Relaxed crystal structures

Sr2HfO4 (Cmce), relaxed in r2SCAN:
{"group": "Cmce", "cell": {"a": 5.753, "b": 12.622, "c": 5.863}, "sites": [["Sr", "8f", 0, 0.3516, 0.014], ["Hf", "4a", 0, 0, 0], ["O", "8e", 0.25, 0.0179, 0.25], ["O", "8f", 0, 0.1635, -0.0569]]}
